Relaxed structures from a DFT study of the coincidence interface of B20 CoSi(001) with two sheets of graphene

They can include metastable forms and reference structures, such as a clean host or a free molecule. Learned potentials proposed many of the starting structures, and made any amorphous part.

A slab (C60Co48Si48), relaxed in r2SCAN+rVV10 with the first 46 atoms held:
156
Lattice="8.7486 0 0 0 8.7486 0 0 0 33.0216" pbc="T T F"
C 7.677 0.038 13.841
C 6.32 0.432 13.825
C 1.26 0.618 13.823
C 8.655 1.014 13.832
C 3.593 1.201 13.791
C 2.238 1.596 13.799
C 5.925 1.786 13.819
C 4.571 2.179 13.81
C 8.259 2.369 13.839
C 6.903 2.764 13.831
C 1.842 2.95 13.803
C 0.49 3.348 13.82
C 4.177 3.535 13.821
C 2.821 3.928 13.811
C 6.508 4.119 13.81
C 5.155 4.514 13.814
C 0.094 4.702 13.814
C 7.488 5.097 13.809
C 2.426 5.284 13.819
C 1.072 5.679 13.828
C 4.761 5.868 13.809
C 3.407 6.262 13.823
C 7.092 6.451 13.827
C 5.738 6.847 13.811
C 3.01 7.617 13.828
C 1.655 8.012 13.834
C 5.343 8.201 13.81
C 3.99 8.596 13.804
C 0.679 7.034 13.85
C 8.072 7.43 13.86
Si 2.715 0.743 17.018
Si 7.088 0.723 17.012
Co 3.533 2.921 17.024
Co 7.903 2.899 17.009
Si 2.714 5.113 17.016
Si 7.092 5.099 17.012
Co 3.523 7.294 17.014
Co 7.903 7.28 17.006
Si 1.336 2.848 17.602
Si 5.713 2.848 17.602
Si 1.334 7.224 17.597
Si 5.711 7.226 17.589
Co 0.5 0.696 17.825
Co 4.873 0.696 17.826
Co 0.5 5.068 17.821
Co 4.876 5.074 17.82
Co 7.852 0.044 6.89
Si 1.327 0.075 6.869
Si 5.702 0.843 6.866
Co 3.478 0.873 6.892
Co 0.979 2.231 6.894
Si 7.504 2.262 6.871
Si 3.13 3.03 6.87
Co 5.354 3.061 6.891
Si 1.329 4.449 6.876
Co 7.854 4.418 6.891
Co 3.479 5.247 6.892
Si 5.703 5.218 6.869
Co 0.978 6.606 6.892
Si 7.503 6.636 6.872
Si 3.129 7.404 6.873
Co 5.352 7.435 6.888
C 7.713 0.027 10.487
C 2.652 0.215 10.482
C 1.297 0.61 10.484
C 4.985 0.798 10.48
C 3.63 1.193 10.475
C 7.318 1.382 10.484
C 5.963 1.777 10.481
C 0.902 1.965 10.478
C 8.296 2.36 10.484
C 3.235 2.548 10.479
C 1.88 2.943 10.481
C 5.568 3.132 10.48
C 4.213 3.527 10.483
C 7.901 3.715 10.49
C 6.546 4.11 10.492
C 1.485 4.298 10.491
C 0.131 4.693 10.496
C 3.818 4.881 10.489
C 2.464 5.276 10.494
C 6.151 5.464 10.5
C 4.797 5.859 10.496
C 8.484 6.048 10.501
C 7.13 6.443 10.503
C 2.069 6.631 10.497
C 0.714 7.026 10.496
C 4.402 7.214 10.494
C 3.047 7.609 10.493
C 6.735 7.797 10.495
C 5.38 8.192 10.489
C 0.319 8.38 10.491
Si 3.525 2.02 19.121
Si 7.898 2.015 19.117
Co 2.641 4.162 19.112
Co 7.017 4.156 19.11
Si 3.525 6.395 19.117
Si 7.899 6.39 19.114
Co 2.64 8.535 19.111
Co 7.016 8.529 19.109
Si 0.508 4.187 19.931
Si 4.882 4.188 19.93
Si 0.507 8.56 19.932
Si 4.883 8.56 19.931
Co 1.39 1.958 19.983
Co 5.765 1.958 19.983
Co 1.39 6.333 19.982
Co 5.766 6.333 19.981
Si 2.696 0.639 21.321
Si 7.07 0.638 21.32
Co 3.564 2.87 21.271
Co 7.938 2.868 21.269
Si 2.696 5.014 21.321
Si 7.07 5.012 21.32
Co 3.564 7.244 21.27
Co 7.938 7.242 21.269
Si 1.328 2.825 22.123
Si 5.702 2.825 22.122
Si 1.328 7.199 22.122
Si 5.702 7.199 22.122
Co 0.46 0.682 22.173
Co 4.835 0.683 22.173
Co 0.46 5.057 22.173
Co 4.835 5.057 22.173
Si 3.516 1.999 23.515
Si 7.89 1.999 23.514
Co 2.633 4.144 23.457
Co 7.008 4.144 23.457
Si 3.516 6.373 23.514
Si 7.89 6.373 23.514
Co 2.633 8.518 23.457
Co 7.008 8.518 23.457
Co 1.382 1.976 24.335
Co 5.757 1.976 24.335
Si 0.503 4.201 24.326
Si 4.878 4.201 24.326
Co 1.382 6.35 24.335
Co 5.757 6.35 24.335
Si 0.503 8.575 24.326
Si 4.878 8.575 24.326
Co 3.517 2.885 25.618
Co 7.892 2.885 25.618
Co 3.517 7.259 25.618
Co 7.892 7.259 25.618
Si 2.676 0.66 25.842
Si 7.051 0.66 25.841
Si 2.676 5.034 25.841
Si 7.05 5.034 25.841
Co 0.485 0.722 26.413
Co 4.859 0.722 26.413
Co 0.485 5.096 26.413
Co 4.859 5.096 26.413
Si 1.293 2.916 26.461
Si 5.668 2.916 26.461
Si 1.293 7.29 26.461
Si 5.668 7.29 26.461

A slab (C60Co48Si48, net moment 3.7 μB), relaxed in r2SCAN+rVV10 with the first 46 atoms held:
156
Lattice="8.7486 0 0 0 8.7486 0 0 0 33.0216" pbc="T T F"
C 7.677 0.038 13.841
C 6.32 0.432 13.825
C 1.26 0.618 13.823
C 8.655 1.014 13.832
C 3.593 1.201 13.791
C 2.238 1.596 13.799
C 5.925 1.786 13.819
C 4.571 2.179 13.81
C 8.259 2.369 13.839
C 6.903 2.764 13.831
C 1.842 2.95 13.803
C 0.49 3.348 13.82
C 4.177 3.535 13.821
C 2.821 3.928 13.811
C 6.508 4.119 13.81
C 5.155 4.514 13.814
C 0.094 4.702 13.814
C 7.488 5.097 13.809
C 2.426 5.284 13.819
C 1.072 5.679 13.828
C 4.761 5.868 13.809
C 3.407 6.262 13.823
C 7.092 6.451 13.827
C 5.738 6.847 13.811
C 3.01 7.617 13.828
C 1.655 8.012 13.834
C 5.343 8.201 13.81
C 3.99 8.596 13.804
C 0.679 7.034 13.85
C 8.072 7.43 13.86
Si 2.715 0.743 17.018
Si 7.088 0.723 17.012
Co 3.533 2.921 17.024
Co 7.903 2.899 17.009
Si 2.714 5.113 17.016
Si 7.092 5.099 17.012
Co 3.523 7.294 17.014
Co 7.903 7.28 17.006
Si 1.336 2.848 17.602
Si 5.713 2.848 17.602
Si 1.334 7.224 17.597
Si 5.711 7.226 17.589
Co 0.5 0.696 17.825
Co 4.873 0.696 17.826
Co 0.5 5.068 17.821
Co 4.876 5.074 17.82
Si 7.249 2.26 6.732
Si 2.915 3.019 6.748
Si 2.863 7.365 6.651
Si 7.286 6.592 6.755
Co 5.113 3.076 6.885
Co 7.675 4.403 6.919
Co 3.272 5.219 6.9
Co 0.755 6.555 6.866
Co 5.087 7.436 6.914
Co 7.653 0.02 6.957
Co 3.257 0.854 6.975
Si 5.495 0.876 6.992
Co 0.742 2.186 7.005
Si 1.142 4.432 7.093
Si 5.518 5.198 7.071
Si 1.121 8.746 7.068
C 2.526 0.133 10.467
C 1.17 0.528 10.471
C 4.859 0.717 10.469
C 3.503 1.113 10.461
C 7.191 1.301 10.479
C 5.836 1.696 10.484
C 0.775 1.884 10.468
C 8.168 2.28 10.483
C 3.109 2.468 10.476
C 1.754 2.863 10.481
C 5.441 3.051 10.499
C 4.087 3.445 10.498
C 7.773 3.634 10.507
C 6.419 4.028 10.516
C 1.358 4.218 10.506
C 0.003 4.612 10.517
C 3.691 4.8 10.51
C 2.337 5.195 10.514
C 6.025 5.383 10.516
C 4.67 5.777 10.509
C 8.357 5.966 10.518
C 7.003 6.361 10.512
C 1.942 6.549 10.508
C 0.587 6.943 10.507
C 4.275 7.132 10.489
C 2.92 7.527 10.488
C 6.608 7.715 10.487
C 5.253 8.11 10.475
C 0.193 8.298 10.488
C 7.586 8.694 10.478
Si 3.519 2.003 19.139
Si 7.894 1.998 19.136
Co 7.007 4.149 19.126
Co 2.631 4.154 19.129
Si 3.52 6.379 19.135
Si 7.894 6.374 19.132
Co 2.63 8.527 19.128
Co 7.005 8.522 19.126
Si 0.498 4.177 19.941
Si 4.872 4.177 19.939
Si 0.498 8.55 19.941
Si 4.872 8.55 19.94
Co 1.387 1.936 20.009
Co 5.762 1.935 20.008
Co 1.387 6.31 20.007
Co 5.763 6.309 20.007
Si 2.698 0.627 21.345
Si 7.072 0.626 21.344
Co 3.572 2.864 21.291
Co 7.946 2.862 21.29
Si 2.698 5.002 21.345
Si 7.073 5 21.345
Co 3.572 7.237 21.29
Co 7.946 7.236 21.289
Si 1.332 2.812 22.149
Si 5.707 2.812 22.149
Si 1.332 7.186 22.148
Si 5.707 7.186 22.148
Co 0.456 0.671 22.206
Co 4.831 0.671 22.206
Co 0.456 5.045 22.206
Co 4.83 5.045 22.206
Co 2.646 4.12 23.48
Co 7.021 4.12 23.481
Co 2.646 8.494 23.481
Co 7.021 8.493 23.48
Si 3.533 1.986 23.553
Si 7.907 1.986 23.553
Si 3.533 6.361 23.553
Si 7.907 6.36 23.553
Co 1.401 1.962 24.373
Co 5.776 1.961 24.373
Si 0.522 4.184 24.366
Si 4.897 4.184 24.366
Co 1.401 6.336 24.373
Co 5.776 6.336 24.373
Si 0.522 8.558 24.366
Si 4.897 8.558 24.366
Co 3.537 2.891 25.651
Co 7.911 2.891 25.651
Co 3.537 7.265 25.651
Co 7.911 7.265 25.651
Si 2.667 0.66 25.915
Si 7.041 0.66 25.915
Si 2.667 5.034 25.915
Si 7.041 5.034 25.915
Co 0.482 0.72 26.487
Co 4.856 0.72 26.487
Si 1.302 2.889 26.539
Si 5.676 2.889 26.539
Co 0.482 5.094 26.487
Co 4.856 5.094 26.487
Si 1.302 7.264 26.539
Si 5.676 7.264 26.539
